Relaxed structures from a DFT study of interstitial Ni at the Ga core of the 30° Shockley partial in GaAs (F-43m)

They can include metastable forms and reference structures, such as a clean host or a free molecule. Learned potentials proposed many of the starting structures, and made any amorphous part.

The defect in the dipole's cell (As288Ga288Ni), relaxed in r2SCAN:
577
Lattice="21.4436 -19.6645 0.9696 20.3312 19.6645 -0.8532 0 0 16.0337" pbc="T T T"
As 12.493 9.421 -0.351
Ga 28.725 10.216 -0.288
As 17.195 6.134 -0.181
As 24.148 6.122 -0.154
Ga 19.515 6.943 -0.151
Ga 26.454 6.935 -0.207
As 19.49 9.396 -0.161
As 26.426 9.386 -0.21
Ga 14.832 10.22 -0.228
Ga 21.806 10.208 -0.157
As 14.86 12.679 -0.198
Ga 17.259 3.684 -0.118
As 21.809 12.662 -0.12
Ga 17.192 13.489 -0.127
Ga 24.118 13.478 -0.149
As 24.142 15.932 -0.073
Ga 22.019 0.399 0.044
As 17.26 15.944 -0.038
Ga 19.59 16.779 -0.016
As 12.968 -0.456 0.142
Ga 15.211 0.415 0.054
Ga 26.831 -2.861 0.216
Ga 12.987 -2.919 0.288
As 29.293 -6.932 0.401
As 31.637 -3.58 0.424
Ga 10.731 -6.31 0.47
Ga 31.622 -6.058 0.5
As 10.759 -3.9 0.477
As 8.394 -7.014 0.596
Ga 6.105 -2.902 0.721
Ga 34.007 -2.818 0.888
As 6.145 -0.426 0.86
Ga 3.908 0.446 0.967
As 41.238 -0.422 1.098
Ga 38.95 0.412 1.156
As 4.224 2.889 1.204
As 34.202 -0.381 1.262
Ga 6.584 3.693 1.268
As 6.639 6.152 1.369
Ga 34.48 3.725 1.503
As 34.52 6.171 1.532
Ga 8.984 6.942 1.558
Ga 11.327 10.279 1.628
As 11.427 2.813 1.684
As 32.192 2.917 1.694
As 13.688 6.138 1.724
Ga 29.911 6.982 1.669
As 29.893 9.423 1.693
As 9.585 -0.623 1.765
As 29.953 -0.348 1.752
Ga 13.742 3.68 1.799
As 27.62 6.131 1.789
Ga 16.018 6.95 1.808
As 16.002 9.406 1.789
As 22.961 9.389 1.843
Ga 18.328 10.216 1.841
Ga 25.271 10.202 1.803
As 25.265 12.653 1.835
As 18.43 2.857 1.91
As 25.373 2.855 1.906
Ga 20.741 3.672 1.918
Ga 27.669 3.674 1.853
As 20.678 6.124 1.861
Ga 22.99 6.936 1.851
As 18.343 12.672 1.88
Ga 20.663 13.489 1.896
As 23.215 -0.421 2.046
Ga 25.516 0.405 2.011
As 20.716 15.945 1.981
Ga 23.031 16.776 1.96
As 16.273 -0.416 2.114
Ga 11.766 0.399 2.075
Ga 18.57 0.408 2.068
As 18.736 -16.789 2.205
Ga 21.046 -15.956 2.174
As 21.039 -3.686 2.191
Ga 16.406 -2.869 2.217
Ga 23.352 -2.871 2.195
Ga 30.258 -2.759 2.24
As 21.107 -13.502 2.251
Ga 16.493 -12.68 2.31
Ga 23.427 -12.683 2.261
As 16.498 -10.228 2.334
As 23.448 -10.227 2.289
Ga 18.807 -9.409 2.29
Ga 25.771 -9.413 2.333
As 18.786 -6.956 2.274
As 25.757 -6.958 2.304
Ga 21.097 -6.139 2.258
As 14.115 -3.707 2.307
As 27.996 -3.686 2.261
Ga 32.155 0.528 2.306
Ga 14.155 -6.162 2.352
Ga 28.08 -6.136 2.371
Ga 9.559 -3.012 2.408
As 30.452 -10.244 2.485
Ga 11.876 -9.449 2.466
As 11.861 -7.005 2.495
As 32.794 -6.901 2.545
Ga 7.236 -6.205 2.615
As 7.254 -3.759 2.67
Ga 7.498 0.417 2.747
Ga 35.144 -6.14 2.766
As 35.201 -3.688 2.872
Ga 37.555 -2.889 2.945
As 2.84 -0.423 2.976
Ga 0.557 0.423 3.036
As 37.813 -0.436 3.142
Ga 35.534 0.373 3.229
As 7.798 2.831 3.26
As 35.629 2.855 3.452
Ga 10.17 3.594 3.609
As 10.165 6.08 3.595
Ga 33.379 6.976 3.557
Ga 31.079 3.819 3.676
As 31.053 6.236 3.674
Ga 12.492 6.943 3.701
As 12.495 9.419 3.653
Ga 28.738 10.216 3.716
Ni 30.858 -1.062 3.815
As 28.838 2.845 3.839
As 14.924 2.857 3.846
As 17.189 6.127 3.827
Ga 26.461 6.948 3.795
As 19.49 9.395 3.846
As 26.431 9.399 3.796
Ga 14.829 10.227 3.781
As 14.85 12.688 3.815
Ga 28.926 0.371 3.944
As 21.911 2.853 3.931
Ga 17.251 3.674 3.894
Ga 24.213 3.671 3.905
As 24.156 6.125 3.852
Ga 19.511 6.94 3.858
Ga 21.808 10.211 3.851
As 21.819 12.668 3.887
Ga 17.183 13.493 3.888
Ga 24.132 13.488 3.857
As 24.186 15.947 3.931
Ga 22.053 0.402 4.038
As 17.243 15.948 3.984
Ga 19.569 16.777 3.999
As 19.76 -0.419 4.062
As 26.639 -0.42 4.056
Ga 15.053 0.412 4.087
As 22.189 -16.779 4.173
Ga 17.588 -15.962 4.228
Ga 24.518 -15.947 4.184
As 17.573 -3.693 4.218
As 24.534 -3.688 4.224
Ga 19.874 -2.871 4.185
As 12.73 -0.436 4.198
As 17.641 -13.505 4.297
As 24.589 -13.491 4.269
Ga 19.95 -12.682 4.263
Ga 26.922 -12.672 4.332
As 19.964 -10.226 4.292
Ga 22.281 -9.409 4.29
As 15.325 -6.97 4.34
As 22.264 -6.955 4.271
Ga 17.628 -6.145 4.279
Ga 24.585 -6.142 4.297
Ga 12.939 -2.885 4.3
Ga 26.857 -2.862 4.26
As 13.048 -10.252 4.436
As 26.959 -10.207 4.351
Ga 15.347 -9.419 4.35
As 29.307 -6.892 4.404
Ga 29.295 -9.376 4.459
Ga 10.672 -6.147 4.487
Ga 31.625 -5.949 4.475
As 10.638 -3.666 4.5
As 31.699 -3.4 4.463
As 8.386 -6.999 4.603
Ga 6.173 -2.902 4.722
As 6.421 -0.437 4.818
Ga 34.09 -2.834 4.911
Ga 4.097 0.42 4.938
Ga 32.312 0.573 4.892
As 41.164 -0.422 5.13
Ga 38.877 0.417 5.204
As 4.253 2.877 5.202
As 34.465 -0.424 5.28
Ga 6.6 3.684 5.26
As 6.65 6.147 5.365
Ga 34.508 3.728 5.477
As 34.53 6.173 5.541
As 32.226 2.92 5.607
Ga 8.989 6.945 5.556
Ga 11.326 10.294 5.617
As 11.384 2.789 5.714
As 13.676 6.12 5.735
Ga 29.904 6.989 5.702
As 29.891 9.428 5.71
Ga 13.721 3.656 5.815
Ga 27.662 3.681 5.817
As 27.613 6.136 5.791
Ga 16.009 6.94 5.815
As 15.998 9.398 5.794
As 22.96 9.387 5.85
Ga 18.326 10.21 5.847
Ga 25.269 10.197 5.812
As 25.258 12.646 5.849
As 18.434 2.857 5.915
As 25.367 2.854 5.915
Ga 20.745 3.672 5.924
As 20.679 6.124 5.867
Ga 22.991 6.935 5.855
As 18.346 12.666 5.883
Ga 20.666 13.488 5.899
Ga 18.588 0.408 6.039
Ga 25.471 0.401 6.035
As 20.724 15.945 5.979
Ga 23.039 16.783 5.953
As 16.298 -0.421 6.059
As 23.183 -0.425 6.069
As 30.313 -0.406 6.081
As 18.721 -16.785 6.22
Ga 21.036 -15.954 6.187
As 21.034 -3.689 6.205
Ga 16.407 -2.874 6.209
Ga 23.345 -2.875 6.204
As 21.103 -13.498 6.26
Ga 16.5 -12.677 6.317
Ga 23.423 -12.674 6.271
As 16.5 -10.226 6.347
As 23.451 -10.219 6.297
Ga 18.808 -9.409 6.302
Ga 25.777 -9.403 6.343
As 18.783 -6.956 6.288
As 25.775 -6.947 6.315
Ga 14.159 -6.166 6.345
Ga 21.095 -6.142 6.269
As 14.117 -3.712 6.285
As 28.09 -3.658 6.296
Ga 11.624 0.386 6.271
Ga 11.876 -9.452 6.439
As 11.864 -7.01 6.436
Ga 28.103 -6.114 6.388
Ga 30.431 -2.814 6.449
As 30.454 -10.241 6.488
As 32.782 -6.884 6.532
Ga 7.23 -6.217 6.633
Ga 9.524 -3.01 6.625
As 7.227 -3.776 6.715
Ga 35.133 -6.139 6.787
As 35.215 -3.685 6.92
As 2.879 -0.414 6.914
Ga 7.354 0.437 6.948
Ga 37.555 -2.875 6.982
Ga 0.59 0.423 6.993
As 37.735 -0.416 7.212
As 9.517 -0.616 7.255
Ga 35.446 0.453 7.348
As 7.76 2.858 7.288
As 35.607 2.907 7.482
Ga 10.148 3.611 7.63
As 10.155 6.092 7.604
Ga 33.369 6.982 7.562
Ga 31.089 3.693 7.655
As 31.072 6.153 7.665
Ga 12.487 6.949 7.705
As 12.491 9.425 7.652
Ga 28.724 10.215 7.726
As 28.802 2.888 7.828
As 17.194 6.135 7.834
Ga 26.454 6.934 7.804
As 26.425 9.386 7.804
Ga 14.83 10.219 7.788
As 14.86 12.678 7.819
Ga 28.93 0.447 7.92
As 14.945 2.855 7.851
As 21.906 2.851 7.942
Ga 17.257 3.684 7.897
Ga 24.211 3.67 7.914
As 24.148 6.122 7.861
Ga 19.514 6.943 7.865
As 19.489 9.396 7.855
Ga 21.805 10.208 7.859
As 21.808 12.663 7.896
Ga 17.193 13.489 7.891
Ga 24.117 13.479 7.866
As 24.142 15.933 7.943
As 26.656 -0.423 8.033
As 17.272 15.943 7.989
Ga 19.598 16.778 8.008
As 19.716 -0.417 8.079
Ga 15.21 0.416 8.068
Ga 22.017 0.399 8.056
As 22.197 -16.781 8.172
Ga 17.586 -15.956 8.247
Ga 24.525 -15.952 8.182
As 17.556 -3.687 8.228
As 24.535 -3.687 8.226
Ga 19.86 -2.868 8.194
As 12.967 -0.457 8.157
As 17.641 -13.501 8.31
As 24.589 -13.497 8.268
Ga 19.951 -12.681 8.274
Ga 26.923 -12.691 8.334
As 19.968 -10.226 8.301
Ga 22.284 -9.409 8.299
As 22.268 -6.955 8.279
Ga 17.615 -6.142 8.29
Ga 24.589 -6.141 8.302
Ga 12.986 -2.919 8.303
Ga 26.858 -2.869 8.251
As 13.027 -10.231 8.444
As 26.952 -10.228 8.358
Ga 15.335 -9.417 8.359
As 15.309 -6.964 8.351
As 29.298 -6.934 8.422
Ga 29.284 -9.405 8.469
Ga 10.73 -6.31 8.485
Ga 31.637 -6.089 8.54
As 10.758 -3.9 8.492
As 31.674 -3.624 8.496
As 8.394 -7.014 8.611
Ga 6.104 -2.902 8.738
Ga 34.022 -2.814 8.909
As 6.145 -0.426 8.877
Ga 3.908 0.444 8.984
As 41.241 -0.423 9.121
Ga 38.953 0.412 9.185
As 4.223 2.887 9.221
As 34.172 -0.368 9.291
Ga 6.583 3.69 9.284
As 6.638 6.147 9.386
Ga 34.49 3.746 9.521
As 34.526 6.187 9.55
Ga 8.982 6.934 9.575
Ga 11.333 10.248 9.646
As 11.426 2.812 9.699
As 32.191 2.987 9.683
As 13.687 6.138 9.736
Ga 29.91 6.981 9.678
As 29.893 9.423 9.705
As 9.585 -0.623 9.781
Ga 13.741 3.681 9.813
As 27.618 6.135 9.8
Ga 16.016 6.948 9.823
As 16.002 9.403 9.805
Ga 25.27 10.205 9.816
As 30.039 -0.416 9.947
As 18.427 2.858 9.925
As 25.374 2.856 9.921
Ga 20.738 3.673 9.933
Ga 27.671 3.681 9.858
As 20.676 6.125 9.877
Ga 22.989 6.938 9.865
As 22.961 9.39 9.858
Ga 18.328 10.213 9.858
As 18.344 12.669 9.897
As 25.265 12.655 9.85
Ga 20.664 13.487 9.913
Ga 25.494 0.403 10.025
As 20.721 15.942 10.003
Ga 23.035 16.775 9.979
As 16.27 -0.415 10.129
As 23.198 -0.422 10.063
Ga 11.766 0.398 10.091
Ga 18.566 0.409 10.082
As 18.736 -16.788 10.226
Ga 21.046 -15.956 10.193
As 21.036 -3.687 10.206
Ga 16.403 -2.868 10.232
Ga 23.348 -2.872 10.207
As 21.108 -13.501 10.268
Ga 16.498 -12.671 10.328
Ga 23.428 -12.683 10.278
As 23.449 -10.226 10.306
Ga 18.809 -9.407 10.307
Ga 25.774 -9.412 10.35
As 18.786 -6.954 10.29
As 25.766 -6.956 10.323
Ga 21.097 -6.139 10.273
As 14.113 -3.707 10.323
As 28.05 -3.679 10.305
As 16.501 -10.222 10.351
Ga 14.154 -6.161 10.368
Ga 28.093 -6.135 10.397
Ga 9.559 -3.012 10.425
Ga 30.373 -2.825 10.375
Ga 32.169 0.645 10.374
As 30.451 -10.256 10.503
Ga 11.876 -9.448 10.48
As 11.861 -7.004 10.511
As 32.803 -6.948 10.574
Ga 7.237 -6.206 10.631
As 7.255 -3.76 10.687
Ga 35.142 -6.153 10.785
Ga 7.499 0.415 10.764
As 35.206 -3.696 10.887
Ga 37.559 -2.89 10.968
As 2.844 -0.424 10.995
Ga 0.562 0.422 11.056
As 37.797 -0.436 11.165
Ga 35.51 0.363 11.256
As 7.798 2.829 11.276
As 35.619 2.853 11.474
Ga 10.17 3.59 11.626
As 10.165 6.074 11.612
Ga 33.379 6.985 11.575
Ga 31.079 3.841 11.697
As 31.05 6.255 11.69
Ga 12.494 6.931 11.721
As 12.498 9.403 11.676
Ga 28.741 10.213 11.733
As 28.834 2.861 11.846
As 17.188 6.127 11.844
Ga 26.458 6.959 11.804
As 26.43 9.406 11.809
Ga 14.83 10.219 11.799
As 14.853 12.68 11.832
As 14.923 2.858 11.862
As 21.908 2.856 11.946
Ga 17.25 3.673 11.911
Ga 24.21 3.675 11.917
As 24.155 6.128 11.866
Ga 19.511 6.939 11.875
As 19.491 9.394 11.863
Ga 21.808 10.21 11.868
As 21.821 12.666 11.904
Ga 17.184 13.488 11.905
Ga 24.134 13.486 11.875
As 24.189 15.946 11.95
Ga 28.904 0.376 11.961
As 17.243 15.943 12.004
Ga 19.57 16.775 12.018
As 19.75 -0.418 12.077
As 26.615 -0.421 12.063
Ga 15.053 0.413 12.103
Ga 22.039 0.405 12.052
As 22.189 -16.781 12.191
Ga 17.581 -15.965 12.247
Ga 24.516 -15.95 12.202
As 17.57 -3.691 12.233
As 24.523 -3.691 12.235
Ga 19.869 -2.87 12.198
As 12.73 -0.435 12.215
As 17.64 -13.506 12.314
As 24.586 -13.495 12.286
Ga 19.95 -12.684 12.28
Ga 26.917 -12.682 12.35
As 19.964 -10.227 12.308
Ga 22.28 -9.411 12.306
As 22.262 -6.956 12.287
Ga 17.627 -6.144 12.296
Ga 24.583 -6.145 12.311
Ga 12.939 -2.885 12.316
Ga 26.841 -2.865 12.267
As 26.951 -10.22 12.369
Ga 15.348 -9.415 12.367
As 15.325 -6.967 12.357
As 29.299 -6.93 12.428
As 31.661 -3.58 12.448
As 13.049 -10.244 12.453
Ga 29.286 -9.404 12.478
Ga 10.672 -6.146 12.503
Ga 31.631 -6.064 12.528
As 10.638 -3.666 12.517
As 8.387 -7.001 12.62
Ga 6.176 -2.904 12.74
As 6.424 -0.439 12.835
Ga 34.045 -2.848 12.891
Ga 32.256 0.647 12.857
Ga 4.099 0.418 12.956
As 41.163 -0.424 13.145
Ga 38.876 0.414 13.217
As 4.253 2.875 13.219
As 34.38 -0.432 13.286
Ga 6.599 3.68 13.278
As 6.648 6.142 13.383
Ga 34.512 3.747 13.497
As 32.228 2.967 13.645
As 34.534 6.188 13.558
Ga 8.988 6.934 13.576
Ga 11.329 10.261 13.648
As 11.385 2.788 13.732
Ga 29.908 6.99 13.727
As 29.892 9.43 13.731
Ga 13.722 3.654 13.835
Ga 27.652 3.713 13.813
As 13.677 6.117 13.757
As 27.609 6.158 13.802
Ga 16.009 6.938 13.833
As 16 9.396 13.813
Ga 25.27 10.196 13.83
As 30.233 -0.356 13.926
As 18.434 2.858 13.932
As 25.365 2.861 13.925
Ga 20.744 3.672 13.942
As 20.68 6.124 13.885
Ga 22.992 6.935 13.872
As 22.961 9.387 13.867
Ga 18.327 10.208 13.865
As 25.259 12.646 13.867
As 18.348 12.664 13.901
Ga 20.667 13.487 13.916
Ga 25.45 0.406 14.04
As 20.726 15.943 13.996
Ga 23.04 16.782 13.97
As 16.297 -0.42 14.077
As 23.168 -0.423 14.08
Ga 18.587 0.409 14.058
As 18.719 -16.788 14.237
Ga 21.034 -15.955 14.204
As 21.026 -3.689 14.218
Ga 16.407 -2.873 14.227
Ga 23.332 -2.873 14.212
As 21.102 -13.499 14.278
Ga 16.503 -12.669 14.334
Ga 23.422 -12.675 14.288
As 23.449 -10.22 14.314
Ga 18.809 -9.406 14.318
As 18.783 -6.954 14.304
As 25.773 -6.946 14.331
Ga 21.093 -6.141 14.285
As 14.117 -3.711 14.302
As 28.07 -3.656 14.303
Ga 11.624 0.386 14.289
As 16.502 -10.22 14.364
Ga 25.776 -9.404 14.36
Ga 14.16 -6.164 14.363
Ga 28.102 -6.118 14.402
Ga 30.399 -2.786 14.365
As 30.452 -10.255 14.508
Ga 11.877 -9.449 14.457
As 11.865 -7.007 14.453
As 32.791 -6.929 14.572
Ga 7.231 -6.219 14.65
Ga 9.525 -3.011 14.643
As 7.229 -3.778 14.734
Ga 35.134 -6.149 14.801
As 35.177 -3.693 14.915
As 2.88 -0.415 14.931
Ga 37.531 -2.88 14.986
Ga 0.591 0.422 15.007
Ga 7.354 0.437 14.966
As 37.722 -0.42 15.215
As 9.518 -0.617 15.274
Ga 35.429 0.44 15.334
As 7.76 2.857 15.306
As 35.602 2.897 15.493
Ga 10.149 3.61 15.649
As 10.156 6.09 15.624
Ga 33.371 6.987 15.582
Ga 31.103 3.695 15.703
As 31.076 6.156 15.697
Ga 12.488 6.946 15.73
Ga 28.894 0.525 15.765
As 28.794 2.944 15.828
As 14.946 2.854 15.87
Ga 24.212 3.671 15.929
As 26.655 -0.41 16.026
As 21.908 2.851 15.959
As 19.718 -0.416 16.098
As 22.198 -16.782 16.188
Ga 24.525 -15.952 16.199
As 17.557 -3.686 16.246
As 24.516 -3.683 16.233
Ga 19.861 -2.867 16.212
Ga 17.58 -15.96 16.262
As 17.638 -13.503 16.325
As 24.589 -13.497 16.285
Ga 19.949 -12.683 16.292
As 19.967 -10.227 16.317
Ga 22.282 -9.409 16.316
As 22.266 -6.954 16.295
Ga 17.616 -6.141 16.307
Ga 24.585 -6.138 16.316
Ga 26.923 -12.691 16.35
As 26.951 -10.227 16.375
Ga 15.336 -9.416 16.377
As 15.31 -6.963 16.369
As 13.028 -10.227 16.462
Ga 29.284 -9.405 16.484
